Relaxed structures from a DFT study of one Sb atom on free-standing monolayer 1H-MoS2 with O in place of one S of the upper face

They can include metastable forms and reference structures, such as a clean host or a free molecule. Learned potentials proposed many of the starting structures, and made any amorphous part.

A slab (Mo27OS53Sb, net moment 1 μB), relaxed in r2SCAN+rVV10:
82
Lattice="14.2758 8.2421 0 -14.2758 8.2421 0 0 0 17" pbc="T T F"
Sb 0.075 0.063 5.663
S 0.011 0.027 8.036
S -4.749 2.78 8.217
S -1.585 2.76 8.185
S 1.616 2.773 8.175
S 4.782 2.78 8.212
S -9.503 5.523 8.207
S -6.33 5.525 8.224
S -3.159 5.519 8.221
S 0.014 5.521 8.208
S 3.192 5.523 8.217
S 6.364 5.526 8.223
S 9.538 5.527 8.21
S -11.082 8.283 8.174
S -7.914 8.274 8.218
S -4.742 8.271 8.229
S -1.571 8.268 8.224
S 1.603 8.269 8.224
S 4.775 8.271 8.229
S 7.95 8.276 8.221
S 11.126 8.295 8.19
S -6.325 11.019 8.223
S -3.151 11.018 8.22
S 0.016 11.01 8.216
S 3.185 11.018 8.22
S 6.359 11.018 8.225
S -1.549 13.757 8.187
S 1.585 13.759 8.181
Mo -1.527 0.93 9.718
Mo 1.562 0.918 9.683
Mo 0.013 3.666 9.741
Mo -11.11 6.45 9.74
Mo 11.143 6.453 9.745
Mo 0.028 14.726 9.709
Mo -6.331 3.693 9.78
Mo -3.15 3.678 9.768
Mo 3.182 3.679 9.762
Mo 6.363 3.693 9.777
Mo -7.923 6.444 9.773
Mo -4.742 6.436 9.782
Mo -1.569 6.43 9.775
Mo 1.602 6.429 9.773
Mo 4.775 6.435 9.78
Mo 7.956 6.443 9.774
Mo -9.516 9.187 9.762
Mo -6.332 9.189 9.78
Mo -3.153 9.189 9.782
Mo 0.017 9.184 9.779
Mo 3.186 9.188 9.782
Mo 6.364 9.188 9.782
Mo 9.547 9.19 9.769
Mo -4.734 11.94 9.774
Mo -1.56 11.944 9.767
Mo 1.594 11.947 9.766
Mo 4.767 11.939 9.774
O 0.021 0.03 10.723
S -1.543 2.724 11.308
S 1.575 2.713 11.292
S -4.733 2.771 11.33
S 4.763 2.769 11.323
S -9.529 5.541 11.316
S -6.337 5.527 11.335
S -3.15 5.507 11.332
S 0.017 5.49 11.317
S 3.182 5.504 11.329
S 6.368 5.525 11.333
S 9.562 5.54 11.318
S -11.156 8.278 11.292
S -7.935 8.275 11.329
S -4.743 8.272 11.337
S -1.568 8.263 11.335
S 1.601 8.262 11.334
S 4.775 8.27 11.337
S 7.965 8.273 11.332
S 11.179 8.274 11.305
S -6.324 11.024 11.333
S -3.144 11.033 11.331
S 0.017 11.029 11.328
S 3.177 11.032 11.331
S 6.355 11.024 11.336
S -1.535 13.817 11.301
S 1.569 13.817 11.305
